Relaxed structures from a DFT study of CH3C(C)C(CH2)CH3 adsorbed on Ru/Si-terminated CsCl-type RuSi(110)

They can include metastable forms and reference structures, such as a clean host or a free molecule. Learned potentials proposed many of the starting structures, and made any amorphous part.

A slab (C6H8Ru32Si32), relaxed in rev-vdW-DF2 with the first 32 atoms held:
78
Lattice="10.1525 0 0 -3.3842 9.5719 0 0 0 22.5" pbc="T T F"
Ru 0.846 1.196 6
Si 3.384 1.196 6
Ru 5.922 1.196 6
Si 8.46 1.196 6
Si 0 3.59 6
Ru 2.538 3.59 6
Si 5.076 3.59 6
Ru 7.614 3.59 6
Ru -0.846 5.982 6
Si 1.692 5.982 6
Ru 4.23 5.982 6
Si 6.768 5.982 6
Si -1.692 8.375 6
Ru 0.846 8.375 6
Si 3.384 8.375 6
Ru 5.922 8.375 6
Si 0 0 8.072
Ru 2.538 0 8.072
Si 5.076 0 8.072
Ru 7.614 0 8.072
Ru -0.846 2.393 8.072
Si 1.692 2.393 8.072
Ru 4.23 2.393 8.072
Si 6.768 2.393 8.072
Si -1.692 4.786 8.072
Ru 0.846 4.786 8.072
Si 3.384 4.786 8.072
Ru 5.922 4.786 8.072
Ru -2.538 7.179 8.072
Si 0 7.179 8.072
Ru 2.538 7.179 8.072
Si 5.076 7.179 8.072
Ru 0.833 1.212 10.072
Ru 5.922 1.205 10.061
Ru 2.506 3.6 10.123
Ru 7.624 3.6 10.086
Ru -0.812 5.973 10.113
Ru 4.233 5.974 10.073
Ru 5.91 8.382 10.085
Si 3.385 1.192 10.178
Si 8.454 1.203 10.166
Si -0.004 3.584 10.214
Si 5.094 3.575 10.173
Si 1.69 5.96 10.214
Si 6.76 5.971 10.162
Si -1.709 8.39 10.173
Ru 0.874 8.365 10.169
Si 3.4 8.388 10.183
Ru 7.58 0.032 12.114
Ru 2.419 0.086 12.113
Ru 4.245 2.352 12.126
Ru 9.277 2.371 12.127
Ru 5.94 4.774 12.127
Ru 7.593 7.155 12.098
Si 3.455 4.718 12.162
Si 8.46 4.77 12.225
Ru 2.682 7.076 12.159
Si -0.102 7.234 12.242
Si 1.664 2.438 12.28
Si 6.752 2.395 12.293
Ru 0.862 4.81 12.26
Si 5.115 7.189 12.287
Si 6.711 9.541 12.285
Si 1.654 9.546 12.39
C 1.156 7.998 13.438
C 2.004 7.241 14.303
C 0.385 5.299 14.459
H -0.458 5.994 14.515
C 1.69 5.819 14.582
H 0.192 4.326 14.917
H 3.214 8.939 14.871
H 3.742 5.156 14.976
H 2.478 3.934 15.277
C 2.713 5.005 15.333
C 2.951 7.942 15.255
H 3.884 7.386 15.418
H 2.458 8.071 16.236
H 2.683 5.303 16.396

A slab (C6H8Ru32Si32), relaxed in rev-vdW-DF2 with the first 32 atoms held:
78
Lattice="10.1525 0 0 -3.3842 9.5719 0 0 0 22.5" pbc="T T F"
Ru 0.846 1.196 6
Si 3.384 1.196 6
Ru 5.922 1.196 6
Si 8.46 1.196 6
Si 0 3.59 6
Ru 2.538 3.59 6
Si 5.076 3.59 6
Ru 7.614 3.59 6
Ru -0.846 5.982 6
Si 1.692 5.982 6
Ru 4.23 5.982 6
Si 6.768 5.982 6
Si -1.692 8.375 6
Ru 0.846 8.375 6
Si 3.384 8.375 6
Ru 5.922 8.375 6
Si 0 0 8.072
Ru 2.538 0 8.072
Si 5.076 0 8.072
Ru 7.614 0 8.072
Ru -0.846 2.393 8.072
Si 1.692 2.393 8.072
Ru 4.23 2.393 8.072
Si 6.768 2.393 8.072
Si -1.692 4.786 8.072
Ru 0.846 4.786 8.072
Si 3.384 4.786 8.072
Ru 5.922 4.786 8.072
Ru -2.538 7.179 8.072
Si 0 7.179 8.072
Ru 2.538 7.179 8.072
Si 5.076 7.179 8.072
Ru 0.866 1.192 10.069
Ru 5.917 1.203 10.077
Ru 2.55 3.562 10.075
Ru 4.232 5.936 10.066
Si -1.693 8.381 10.14
Ru 0.839 8.372 10.079
Ru 5.919 8.398 10.05
Si 3.375 1.189 10.18
Si 8.466 1.189 10.16
Si 0.04 3.568 10.168
Si 5.072 3.582 10.186
Ru 7.588 3.633 10.163
Ru -0.869 5.969 10.161
Si 1.709 5.991 10.161
Si 6.734 6.012 10.216
Si 3.413 8.366 10.197
Ru 7.585 0.057 12.127
Ru -0.805 2.334 12.099
Ru 4.226 2.373 12.12
Ru 0.958 4.781 12.108
Ru 2.541 7.198 12.113
Ru -0.889 9.516 12.114
Si 1.7 2.364 12.223
Si 6.765 2.424 12.198
Si 3.405 4.874 12.248
Ru 7.467 7.25 12.178
Si 1.655 9.566 12.212
Si -1.404 4.675 12.305
Ru 5.814 4.851 12.266
Si -0.002 7.144 12.273
Si 6.688 9.522 12.358
Si 4.989 7.365 12.847
C 7.517 5.559 13.362
C 6.723 4.937 14.377
H 8.151 3.332 14.714
C 5.43 5.455 14.695
C 5.158 6.93 14.71
H 6.002 7.497 15.132
C 7.273 3.786 15.193
H 4.514 3.552 15.267
H 3.426 4.962 15.295
H 4.241 7.163 15.268
H 6.536 2.996 15.386
C 4.456 4.626 15.488
H 7.595 4.188 16.17
H 4.647 4.777 16.567

A slab (C6H8Ru32Si32), relaxed in rev-vdW-DF2 with the first 32 atoms held:
78
Lattice="10.1525 0 0 -3.3842 9.5719 0 0 0 22.5" pbc="T T F"
Ru 0.846 1.196 6
Si 3.384 1.196 6
Ru 5.922 1.196 6
Si 8.46 1.196 6
Si 0 3.59 6
Ru 2.538 3.59 6
Si 5.076 3.59 6
Ru 7.614 3.59 6
Ru -0.846 5.982 6
Si 1.692 5.982 6
Ru 4.23 5.982 6
Si 6.768 5.982 6
Si -1.692 8.375 6
Ru 0.846 8.375 6
Si 3.384 8.375 6
Ru 5.922 8.375 6
Si 0 0 8.072
Ru 2.538 0 8.072
Si 5.076 0 8.072
Ru 7.614 0 8.072
Ru -0.846 2.393 8.072
Si 1.692 2.393 8.072
Ru 4.23 2.393 8.072
Si 6.768 2.393 8.072
Si -1.692 4.786 8.072
Ru 0.846 4.786 8.072
Si 3.384 4.786 8.072
Ru 5.922 4.786 8.072
Ru -2.538 7.179 8.072
Si 0 7.179 8.072
Ru 2.538 7.179 8.072
Si 5.076 7.179 8.072
Ru 0.846 1.185 10.081
Ru 5.891 1.206 10.079
Ru 2.546 3.594 10.085
Ru 7.599 3.588 10.096
Ru -0.837 5.97 10.091
Ru 0.837 8.374 10.085
Si 3.383 1.201 10.183
Si 8.46 1.212 10.156
Si 0.012 3.584 10.18
Si 5.083 3.586 10.188
Si 1.687 5.987 10.174
Ru 4.253 5.99 10.151
Si 6.791 5.989 10.192
Si -1.682 8.389 10.151
Si 3.349 8.403 10.173
Ru 5.923 8.352 10.152
Ru 7.585 0.101 12.104
Ru -0.83 2.357 12.118
Ru 4.225 2.417 12.134
Ru 0.888 4.774 12.134
Ru 2.46 7.194 12.133
Ru -0.864 9.554 12.119
Si 5.067 0.024 12.231
Si 1.689 2.378 12.243
Si -1.592 4.711 12.203
Si 3.411 4.793 12.189
Ru 6.047 4.757 12.203
Ru -2.435 7.109 12.184
Si 4.875 7.383 12.261
Si 6.754 9.523 12.275
Si 6.79 2.438 12.369
Si -0.017 7.163 12.373
C 6.098 6.57 13.37
C 5.929 5.628 14.413
H 8.053 5.466 14.826
H 3.872 7.43 14.804
H 4.558 3.258 14.917
C 4.591 5.417 15.022
C 3.651 6.396 15.074
C 7.094 5.178 15.277
H 7.102 4.093 15.448
H 2.666 6.198 15.502
C 4.31 4.07 15.628
H 3.252 3.978 15.91
H 7.02 5.672 16.263
H 4.92 3.904 16.53

A slab (C6H8Ru32Si32), relaxed in rev-vdW-DF2 with the first 32 atoms held:
78
Lattice="10.1525 0 0 -3.3842 9.5719 0 0 0 22.5" pbc="T T F"
Ru 0.846 1.196 6
Si 3.384 1.196 6
Ru 5.922 1.196 6
Si 8.46 1.196 6
Si 0 3.59 6
Ru 2.538 3.59 6
Si 5.076 3.59 6
Ru 7.614 3.59 6
Ru -0.846 5.982 6
Si 1.692 5.982 6
Ru 4.23 5.982 6
Si 6.768 5.982 6
Si -1.692 8.375 6
Ru 0.846 8.375 6
Si 3.384 8.375 6
Ru 5.922 8.375 6
Si 0 0 8.072
Ru 2.538 0 8.072
Si 5.076 0 8.072
Ru 7.614 0 8.072
Ru -0.846 2.393 8.072
Si 1.692 2.393 8.072
Ru 4.23 2.393 8.072
Si 6.768 2.393 8.072
Si -1.692 4.786 8.072
Ru 0.846 4.786 8.072
Si 3.384 4.786 8.072
Ru 5.922 4.786 8.072
Ru -2.538 7.179 8.072
Si 0 7.179 8.072
Ru 2.538 7.179 8.072
Si 5.076 7.179 8.072
Ru 0.856 1.183 10.142
Ru 5.934 1.171 10.114
Si 0 3.618 10.147
Ru 2.54 3.58 10.08
Ru 7.578 3.593 10.074
Ru -0.873 5.989 10.107
Ru 4.237 5.986 10.077
Ru 0.855 8.361 10.097
Si 3.398 1.204 10.157
Si 8.421 1.229 10.181
Si 5.075 3.591 10.177
Si 1.701 5.977 10.175
Si 6.776 5.977 10.186
Si -1.668 8.384 10.197
Si 3.376 8.378 10.196
Ru 5.937 8.395 10.151
Ru 4.218 2.377 12.114
Ru -0.87 2.522 12.092
Ru 0.854 4.762 12.117
Ru 5.914 4.801 12.129
Ru 2.574 7.144 12.133
Si 5.082 7.151 12.136
Si 9.971 0.242 12.168
Si 6.764 2.418 12.228
Si 0.086 7.111 12.234
Ru -2.452 7.162 12.211
Ru -0.739 9.498 12.194
Ru 4.184 9.569 12.203
Si 1.692 2.365 12.271
Si 3.374 4.754 12.265
Si -1.678 4.852 12.387
Si 1.685 9.552 12.362
C -2.398 9.024 13.333
C -2.764 8.141 14.384
H 8.811 0.567 14.522
C 5.06 9.108 14.55
C 5.983 8.075 14.78
H -0.729 7.707 14.968
H 4.059 8.975 14.968
H 5.979 5.938 15.152
C -1.747 7.564 15.352
H -1.897 6.492 15.543
H 4.425 6.763 15.482
C 5.519 6.863 15.536
H -1.824 8.089 16.321
H 5.793 6.956 16.602

A slab (C6H8Ru32Si32), relaxed in rev-vdW-DF2 with the first 32 atoms held:
78
Lattice="10.1525 0 0 -3.3842 9.5719 0 0 0 22.5" pbc="T T F"
Ru 0.846 1.196 6
Si 3.384 1.196 6
Ru 5.922 1.196 6
Si 8.46 1.196 6
Si 0 3.59 6
Ru 2.538 3.59 6
Si 5.076 3.59 6
Ru 7.614 3.59 6
Ru -0.846 5.982 6
Si 1.692 5.982 6
Ru 4.23 5.982 6
Si 6.768 5.982 6
Si -1.692 8.375 6
Ru 0.846 8.375 6
Si 3.384 8.375 6
Ru 5.922 8.375 6
Si 0 0 8.072
Ru 2.538 0 8.072
Si 5.076 0 8.072
Ru 7.614 0 8.072
Ru -0.846 2.393 8.072
Si 1.692 2.393 8.072
Ru 4.23 2.393 8.072
Si 6.768 2.393 8.072
Si -1.692 4.786 8.072
Ru 0.846 4.786 8.072
Si 3.384 4.786 8.072
Ru 5.922 4.786 8.072
Ru -2.538 7.179 8.072
Si 0 7.179 8.072
Ru 2.538 7.179 8.072
Si 5.076 7.179 8.072
Ru 0.835 1.199 10.078
Ru 5.918 1.179 10.091
Ru 2.534 3.594 10.086
Ru 7.608 3.587 10.063
Ru -0.838 5.965 10.14
Ru 4.198 6.014 10.139
Ru 0.88 8.343 10.124
Ru 5.914 8.371 10.086
Si 3.393 1.215 10.16
Si 8.452 1.198 10.163
Si -0.008 3.567 10.17
Si 5.093 3.579 10.175
Si 1.71 5.992 10.218
Si 6.777 5.985 10.184
Si -1.715 8.384 10.18
Si 3.385 8.387 10.215
Ru 7.642 0.027 12.128
Ru 2.549 0.056 12.09
Ru 4.251 2.382 12.124
Ru 9.275 2.406 12.107
Ru 5.954 4.785 12.12
Ru 7.521 7.245 12.135
Ru 0.959 4.74 12.16
Si 3.433 4.732 12.19
Si 5.049 7.199 12.238
Si -0.057 7.303 12.166
Si 5.109 0.015 12.26
Si 0.026 0.051 12.285
Si 1.683 2.394 12.299
Si 6.755 2.399 12.311
Ru 2.497 7.156 12.326
Si 8.428 4.74 12.381
C -0.524 5.87 13.339
C 0.561 5.609 14.223
C 1.512 6.791 14.407
C 2.91 6.612 14.486
H 3.331 5.606 14.572
H -0.048 8.3 14.767
H 3.504 7.387 14.98
H -0.204 3.799 15.125
C 0.909 7.949 15.185
H 1.598 8.805 15.229
C 0.494 4.616 15.359
H 1.481 4.182 15.575
H 0.713 7.611 16.219
H 0.143 5.12 16.279
